Relaxed structures: F-43m ZnTe(100) on P63/mmc MnTe(10-10)

6 cells of ZnTe(100) on 4 of MnTe(10-10), with [011] along [1-210]; the film is strained by +1.8% and −4.4% in the plane and +1.5% along its normal. The learned potential PET-MAD placed the film on the substrate, for up to three pairs of terminations. DFT then relaxed up to 6 Å on each side of the interface, with the rest of the substrate held and the rest of the film rigid, and the same atoms of each slab alone.

The interface (56 Mn, 92 Te and 36 Zn atoms), relaxed in r2SCAN+rVV10:
184
Lattice="-8.2253 0 0 -4.1127 -13.1428 0 0 0 57.6" pbc="T T F"
Te -10.274 -11.497 6.762
Te -6.161 -11.497 6.762
Te -6.161 -4.926 6.762
Te -2.048 -4.926 6.762
Mn -8.22 -12.981 8.159
Mn -4.107 -12.981 8.159
Mn -8.219 -10.014 8.162
Mn -4.106 -10.014 8.162
Mn -8.22 -6.41 8.159
Mn -4.107 -6.41 8.159
Mn -8.219 -3.443 8.162
Mn -4.106 -3.443 8.162
Te -10.278 -8.212 9.226
Te -6.166 -8.212 9.226
Te -6.166 -1.641 9.226
Te -2.053 -1.641 9.226
Te -8.225 -11.5 10.625
Te -4.113 -11.5 10.625
Te -8.225 -4.928 10.625
Te -4.113 -4.928 10.625
Mn -10.284 -9.838 11.783
Mn -6.171 -9.838 11.783
Mn -10.283 -6.583 11.786
Mn -6.17 -6.583 11.786
Mn -6.171 -3.267 11.783
Mn -2.059 -3.267 11.783
Mn -6.17 -0.011 11.786
Mn -2.057 -0.011 11.786
Te -8.225 -8.214 13.031
Te -4.113 -8.214 13.031
Te -8.225 -1.643 13.031
Te -4.113 -1.643 13.031
Te -10.282 -11.5 14.218
Te -6.169 -11.5 14.218
Te -6.169 -4.928 14.218
Te -2.056 -4.928 14.218
Mn -8.225 -9.857 15.405
Mn -4.113 -9.857 15.405
Mn -8.225 -6.571 15.405
Mn -4.113 -6.571 15.405
Mn -8.225 -3.286 15.405
Mn -4.113 -3.286 15.405
Mn -4.113 0 15.405
Mn 0 0 15.405
Te -10.282 -8.214 16.593
Te -6.169 -8.214 16.593
Te -6.169 -1.643 16.593
Te -2.056 -1.643 16.593
Te -8.225 -11.5 17.78
Te -4.113 -11.5 17.78
Te -8.225 -4.928 17.78
Te -4.113 -4.928 17.78
Mn -10.282 -9.857 18.967
Mn -6.169 -9.857 18.967
Mn -6.169 -6.571 18.967
Mn -2.056 -6.571 18.967
Mn -6.169 -3.286 18.967
Mn -2.056 -3.286 18.967
Mn -6.169 0 18.967
Mn -2.056 0 18.967
Te -8.225 -8.214 20.154
Te -4.113 -8.214 20.154
Te -8.225 -1.643 20.154
Te -4.113 -1.643 20.154
Te -10.282 -11.5 21.341
Te -6.169 -11.5 21.341
Te -6.169 -4.928 21.341
Te -2.056 -4.928 21.341
Mn -8.225 -9.857 22.529
Mn -4.113 -9.857 22.529
Mn -8.225 -6.571 22.529
Mn -4.113 -6.571 22.529
Mn -8.225 -3.286 22.529
Mn -4.113 -3.286 22.529
Mn -4.113 0 22.529
Mn 0 0 22.529
Te -10.282 -8.214 23.716
Te -6.169 -8.214 23.716
Te -6.169 -1.643 23.716
Te -2.056 -1.643 23.716
Te -8.225 -11.5 24.903
Te -4.113 -11.5 24.903
Te -8.225 -4.928 24.903
Te -4.113 -4.928 24.903
Mn -10.283 -9.83 26.117
Mn -6.17 -9.831 26.117
Mn -6.2 -3.318 26.148
Mn -2.027 -3.319 26.148
Mn -6.166 -0.007 26.098
Mn -2.06 -0.007 26.098
Mn -6.136 -6.539 26.185
Mn -2.09 -6.539 26.185
Te -8.226 -8.131 27.347
Te -4.113 -1.722 27.262
Te -8.226 -1.645 27.347
Te -4.114 -8.203 27.423
Te -10.259 -11.468 28.49
Te -6.194 -11.469 28.49
Te -6.175 -4.938 28.628
Te -2.053 -4.939 28.627
Mn -4.115 -0.078 29.454
Mn -8.227 -9.787 29.556
Mn 0 -0.004 29.74
Mn -4.116 -9.937 29.804
Mn -8.23 -3.152 29.832
Mn -4.116 -6.606 29.904
Mn -8.227 -6.544 29.941
Mn -4.114 -3.271 29.871
Te -6.049 -1.452 30.927
Te -2.178 -1.451 30.927
Te -10.233 -8.436 31.089
Te -6.221 -8.436 31.091
Te -4.109 -11.684 32.142
Te -4.111 -4.902 32.105
Te -8.226 -4.762 32.075
Zn -6.468 -0.181 33.276
Zn -1.748 -0.183 33.275
Zn -6.17 -4.502 33.596
Zn -2.054 -4.505 33.601
Zn -10.252 -8.865 33.662
Zn -6.195 -8.863 33.664
Te -10.182 -11.105 35.023
Te -6.263 -11.105 35.023
Te -6.189 -2.243 35.003
Te -2.027 -2.244 35.004
Te -10.276 -6.69 35.134
Te -6.17 -6.687 35.132
Zn -4.11 -11.036 36.594
Zn -4.108 -2.253 36.624
Zn -8.222 -11.024 36.733
Zn -8.222 -6.676 36.724
Zn -4.111 -6.675 36.724
Zn -8.221 -2.279 36.662
Te -8.222 -8.851 38.152
Te -4.109 -8.851 38.152
Te -8.222 -4.47 38.152
Te -4.109 -4.47 38.152
Te -8.222 -0.089 38.152
Te -4.109 -0.089 38.152
Zn -10.278 -8.851 39.76
Zn -6.165 -8.851 39.76
Zn -6.165 -4.471 39.76
Zn -2.053 -4.471 39.76
Zn -6.165 -0.09 39.76
Zn -2.053 -0.09 39.76
Te -10.278 -11.042 41.239
Te -6.166 -11.042 41.239
Te -10.278 -6.661 41.239
Te -6.166 -6.661 41.239
Te -6.166 -2.28 41.239
Te -2.053 -2.28 41.239
Zn -8.222 -11.042 42.847
Zn -4.109 -11.042 42.847
Zn -8.222 -6.661 42.847
Zn -4.109 -6.661 42.847
Zn -8.222 -2.28 42.847
Zn -4.109 -2.28 42.847
Te -8.222 -8.851 44.327
Te -4.109 -8.851 44.327
Te -8.222 -4.47 44.327
Te -4.109 -4.47 44.327
Te -8.222 -0.089 44.327
Te -4.109 -0.089 44.327
Zn -10.253 -8.853 45.929
Zn -6.19 -8.848 45.928
Zn -6.141 -4.472 45.929
Zn -2.077 -4.467 45.928
Zn -6.19 -0.086 45.928
Zn -2.028 -0.091 45.929
Te -10.279 -11.042 47.427
Te -6.169 -11.041 47.419
Te -10.281 -6.66 47.419
Te -6.166 -6.661 47.427
Te -6.169 -2.279 47.419
Te -2.054 -2.28 47.427
Zn -8.219 -11.661 48.904
Zn -4.115 -10.435 48.899
Zn -4.106 -7.28 48.904
Zn -8.227 -6.054 48.899
Zn -8.219 -2.899 48.904
Zn -4.115 -1.673 48.899
Te -4.125 -8.862 50.819
Te -8.238 -4.481 50.819
Te -4.125 -0.101 50.819

The strained slab of F-43m ZnTe(100) alone (36 Te and 36 Zn atoms), relaxed in r2SCAN+rVV10:
72
Lattice="-8.2253 0 0 -4.1127 -13.1428 0 0 0 33.6" pbc="T T F"
Te -8.221 -8.859 7.235
Te -4.108 -4.479 7.236
Te -8.22 -0.097 7.235
Zn -9.753 -8.845 9.193
Zn -6.69 -8.844 9.194
Zn -5.64 -4.464 9.193
Zn -2.577 -4.464 9.195
Zn -6.69 -0.083 9.194
Zn -1.527 -0.083 9.193
Te -10.279 -11.036 10.585
Te -6.165 -11.037 10.585
Te -10.277 -6.657 10.585
Te -6.167 -6.655 10.585
Te -6.164 -2.275 10.585
Te -2.054 -2.275 10.585
Zn -8.222 -11.059 12.203
Zn -4.11 -11.023 12.205
Zn -4.109 -6.678 12.203
Zn -8.222 -6.642 12.206
Zn -8.222 -2.297 12.203
Zn -4.109 -2.261 12.205
Te -8.221 -8.85 13.677
Te -4.109 -8.85 13.677
Te -8.221 -4.469 13.677
Te -4.109 -4.469 13.677
Te -8.221 -0.088 13.677
Te -4.109 -0.088 13.677
Zn -10.277 -8.85 15.284
Zn -6.165 -8.85 15.284
Zn -6.165 -4.469 15.284
Zn -2.052 -4.469 15.284
Zn -6.165 -0.088 15.284
Zn -2.052 -0.088 15.284
Te -10.278 -11.041 16.764
Te -6.165 -11.041 16.764
Te -10.278 -6.66 16.764
Te -6.165 -6.66 16.764
Te -6.165 -2.279 16.764
Te -2.052 -2.279 16.764
Zn -8.221 -11.041 18.372
Zn -4.108 -11.041 18.372
Zn -8.221 -6.66 18.372
Zn -4.108 -6.66 18.372
Zn -8.221 -2.279 18.372
Zn -4.108 -2.279 18.372
Te -8.221 -8.85 19.852
Te -4.109 -8.85 19.852
Te -8.221 -4.469 19.852
Te -4.109 -4.469 19.852
Te -8.221 -0.088 19.852
Te -4.109 -0.088 19.852
Zn -10.252 -8.851 21.454
Zn -6.189 -8.847 21.453
Zn -6.14 -4.471 21.454
Zn -2.077 -4.465 21.453
Zn -6.189 -0.085 21.453
Zn -2.027 -0.09 21.454
Te -6.168 -11.04 22.943
Te -10.281 -6.659 22.943
Te -6.168 -2.278 22.943
Te -10.278 -11.041 22.952
Te -6.166 -6.66 22.952
Te -2.053 -2.279 22.952
Zn -8.218 -11.66 24.428
Zn -4.114 -10.434 24.424
Zn -4.105 -7.279 24.428
Zn -8.226 -6.053 24.424
Zn -8.218 -2.898 24.428
Zn -4.114 -1.672 24.424
Te -4.124 -8.861 26.343
Te -8.237 -4.48 26.343
Te -4.124 -0.1 26.343

The interface (56 Mn, 92 Te and 36 Zn atoms), relaxed in r2SCAN+rVV10:
184
Lattice="-8.2253 0 0 -4.1127 -13.1428 0 0 0 56" pbc="T T F"
Te -10.274 -11.497 6.612
Te -6.161 -11.497 6.612
Te -6.161 -4.926 6.612
Te -2.048 -4.926 6.612
Mn -8.22 -12.981 8.009
Mn -4.107 -12.981 8.009
Mn -8.219 -10.014 8.012
Mn -4.106 -10.014 8.012
Mn -8.22 -6.41 8.009
Mn -4.107 -6.41 8.009
Mn -8.219 -3.443 8.012
Mn -4.106 -3.443 8.012
Te -10.278 -8.212 9.076
Te -6.166 -8.212 9.076
Te -6.166 -1.641 9.076
Te -2.053 -1.641 9.076
Te -8.225 -11.5 10.475
Te -4.113 -11.5 10.475
Te -8.225 -4.928 10.475
Te -4.113 -4.928 10.475
Mn -10.284 -9.838 11.633
Mn -6.171 -9.838 11.633
Mn -10.283 -6.583 11.636
Mn -6.17 -6.583 11.636
Mn -6.171 -3.267 11.633
Mn -2.059 -3.267 11.633
Mn -6.17 -0.011 11.636
Mn -2.057 -0.011 11.636
Te -8.225 -8.214 12.881
Te -4.113 -8.214 12.881
Te -8.225 -1.643 12.881
Te -4.113 -1.643 12.881
Te -10.282 -11.5 14.068
Te -6.169 -11.5 14.068
Te -6.169 -4.928 14.068
Te -2.056 -4.928 14.068
Mn -8.225 -9.857 15.255
Mn -4.113 -9.857 15.255
Mn -8.225 -6.571 15.255
Mn -4.113 -6.571 15.255
Mn -8.225 -3.286 15.255
Mn -4.113 -3.286 15.255
Mn -4.113 0 15.255
Mn 0 0 15.255
Te -10.282 -8.214 16.443
Te -6.169 -8.214 16.443
Te -6.169 -1.643 16.443
Te -2.056 -1.643 16.443
Te -8.225 -11.5 17.63
Te -4.113 -11.5 17.63
Te -8.225 -4.928 17.63
Te -4.113 -4.928 17.63
Mn -10.282 -9.857 18.817
Mn -6.169 -9.857 18.817
Mn -6.169 -6.571 18.817
Mn -2.056 -6.571 18.817
Mn -6.169 -3.286 18.817
Mn -2.056 -3.286 18.817
Mn -6.169 0 18.817
Mn -2.056 0 18.817
Te -8.225 -8.214 20.004
Te -4.113 -8.214 20.004
Te -8.225 -1.643 20.004
Te -4.113 -1.643 20.004
Te -10.282 -11.5 21.192
Te -6.169 -11.5 21.192
Te -6.169 -4.928 21.192
Te -2.056 -4.928 21.192
Mn -8.225 -9.857 22.379
Mn -4.113 -9.857 22.379
Mn -8.225 -6.571 22.379
Mn -4.113 -6.571 22.379
Mn -8.225 -3.286 22.379
Mn -4.113 -3.286 22.379
Mn -4.113 0 22.379
Mn 0 0 22.379
Te -10.282 -8.214 23.566
Te -6.169 -8.214 23.566
Te -6.169 -1.643 23.566
Te -2.056 -1.643 23.566
Te -8.225 -11.5 24.753
Te -4.113 -11.5 24.753
Te -8.225 -4.928 24.753
Te -4.113 -4.928 24.753
Mn -10.295 -13.102 26
Mn -6.157 -13.102 26.001
Mn -10.295 -9.896 25.997
Mn -6.157 -9.896 25.997
Mn -6.167 -6.56 25.959
Mn -2.06 -6.56 25.959
Mn -6.173 -3.296 25.958
Mn -2.055 -3.296 25.958
Te -8.227 -8.26 27.063
Te -4.114 -8.227 27.117
Te -8.227 -1.63 27.117
Te -4.114 -1.597 27.065
Te -6.172 -4.928 28.387
Te -2.059 -4.929 28.387
Te -10.299 -11.501 28.597
Te -6.158 -11.502 28.596
Mn -8.229 -6.692 29.388
Mn -4.117 -3.166 29.389
Mn -8.229 -9.64 29.535
Mn -4.117 -6.644 29.515
Mn -8.231 -3.213 29.513
Mn -4.118 -0.22 29.539
Mn -4.118 -9.626 29.558
Mn -8.23 -0.235 29.559
Te -10.247 -8.063 30.782
Te -6.211 -8.064 30.783
Te -6.137 -1.798 30.785
Te -2.099 -1.796 30.786
Zn -8.238 -7.275 33.039
Zn -4.117 -2.611 33.046
Te -4.118 -5.083 33.488
Te -8.233 -4.804 33.487
Te -8.232 -9.64 33.837
Te -4.119 -9.077 33.835
Te -8.231 -0.815 33.84
Te -4.117 -0.247 33.843
Zn -4.118 -11.518 33.905
Zn -6.176 -4.945 35.188
Zn -2.062 -4.946 35.19
Zn -10.26 -9.29 35.455
Zn -6.204 -9.288 35.454
Zn -6.146 -0.602 35.458
Zn -2.089 -0.601 35.459
Te -10.278 -7.065 36.848
Te -6.185 -7.064 36.848
Te -6.165 -2.827 36.849
Te -2.072 -2.827 36.85
Te -10.3 -11.516 36.909
Te -6.163 -11.515 36.909
Zn -8.232 -11.517 38.476
Zn -4.119 -11.517 38.476
Zn -8.232 -7.136 38.476
Zn -4.119 -7.136 38.476
Zn -8.232 -2.755 38.476
Zn -4.119 -2.755 38.476
Te -8.232 -9.326 39.956
Te -4.119 -9.326 39.956
Te -8.232 -4.945 39.956
Te -4.119 -4.945 39.956
Te -8.232 -0.564 39.956
Te -4.119 -0.564 39.956
Zn -10.288 -9.326 41.564
Zn -6.175 -9.326 41.564
Zn -6.175 -4.945 41.564
Zn -2.062 -4.945 41.564
Zn -6.175 -0.564 41.564
Zn -2.062 -0.564 41.564
Te -10.288 -11.517 43.044
Te -6.176 -11.517 43.044
Te -10.288 -7.136 43.044
Te -6.176 -7.136 43.044
Te -6.176 -2.755 43.044
Te -2.063 -2.755 43.044
Zn -8.232 -11.517 44.651
Zn -4.119 -11.517 44.651
Zn -8.232 -7.136 44.651
Zn -4.119 -7.136 44.651
Zn -8.232 -2.755 44.651
Zn -4.119 -2.755 44.651
Te -8.235 -9.344 46.132
Te -4.121 -9.309 46.134
Te -4.122 -4.963 46.132
Te -8.233 -4.928 46.134
Te -8.235 -0.582 46.132
Te -4.121 -0.547 46.134
Zn -10.29 -9.328 47.755
Zn -6.178 -9.325 47.757
Zn -6.177 -4.947 47.755
Zn -2.066 -4.944 47.757
Zn -6.178 -0.563 47.757
Zn -2.064 -0.566 47.755
Te -10.637 -11.516 49.307
Te -5.838 -11.519 49.304
Te -9.951 -7.138 49.304
Te -6.524 -7.135 49.307
Te -5.838 -2.757 49.304
Te -2.412 -2.754 49.307
Zn -8.237 -11.508 49.369
Zn -4.124 -7.127 49.369
Zn -8.237 -2.746 49.369

The strained slab of F-43m ZnTe(100) alone (36 Te and 36 Zn atoms), relaxed in r2SCAN+rVV10:
72
Lattice="-8.2253 0 0 -4.1127 -13.1428 0 0 0 28.8" pbc="T T F"
Zn -4.123 -11.515 6.552
Te -8.229 -9.579 6.583
Te -4.12 -9.069 6.584
Zn -8.237 -7.133 6.551
Te -4.117 -5.198 6.583
Te -8.233 -4.688 6.584
Zn -4.122 -2.753 6.551
Te -8.23 -0.817 6.584
Te -4.121 -0.307 6.584
Zn -10.288 -9.328 8.25
Zn -6.176 -9.326 8.254
Zn -6.175 -4.947 8.25
Zn -2.063 -4.945 8.254
Zn -6.176 -0.563 8.254
Zn -2.063 -0.567 8.25
Te -10.3 -11.515 9.752
Te -6.165 -11.519 9.752
Te -10.278 -7.137 9.752
Te -6.187 -7.135 9.752
Te -6.165 -2.756 9.752
Te -2.074 -2.755 9.753
Zn -8.232 -11.52 11.357
Zn -4.12 -11.52 11.357
Zn -8.232 -7.139 11.357
Zn -4.12 -7.139 11.357
Zn -8.232 -2.758 11.357
Zn -4.12 -2.758 11.357
Te -8.233 -9.329 12.837
Te -4.12 -9.329 12.837
Te -8.233 -4.948 12.837
Te -4.12 -4.948 12.837
Te -8.233 -0.567 12.837
Te -4.12 -0.567 12.837
Zn -10.289 -9.329 14.444
Zn -6.176 -9.329 14.444
Zn -6.176 -4.948 14.444
Zn -2.063 -4.948 14.444
Zn -6.176 -0.567 14.444
Zn -2.063 -0.567 14.444
Te -10.289 -11.52 15.924
Te -6.176 -11.52 15.924
Te -10.289 -7.139 15.924
Te -6.176 -7.139 15.924
Te -6.177 -2.758 15.924
Te -2.064 -2.758 15.924
Zn -8.232 -11.52 17.532
Zn -4.12 -11.52 17.532
Zn -8.232 -7.139 17.532
Zn -4.12 -7.139 17.532
Zn -8.232 -2.758 17.532
Zn -4.12 -2.758 17.532
Te -8.236 -9.347 19.013
Te -4.122 -9.312 19.014
Te -4.123 -4.966 19.013
Te -8.234 -4.931 19.014
Te -8.235 -0.585 19.013
Te -4.122 -0.55 19.014
Zn -10.29 -9.331 20.636
Zn -6.179 -9.328 20.637
Zn -6.178 -4.95 20.636
Zn -2.067 -4.947 20.637
Zn -6.179 -0.567 20.637
Zn -2.065 -0.569 20.636
Te -10.638 -11.519 22.187
Zn -8.238 -11.511 22.25
Te -5.839 -11.522 22.185
Te -9.952 -7.141 22.185
Te -6.525 -7.138 22.187
Zn -4.125 -7.13 22.25
Te -5.839 -2.76 22.185
Te -2.412 -2.757 22.187
Zn -8.238 -2.749 22.25
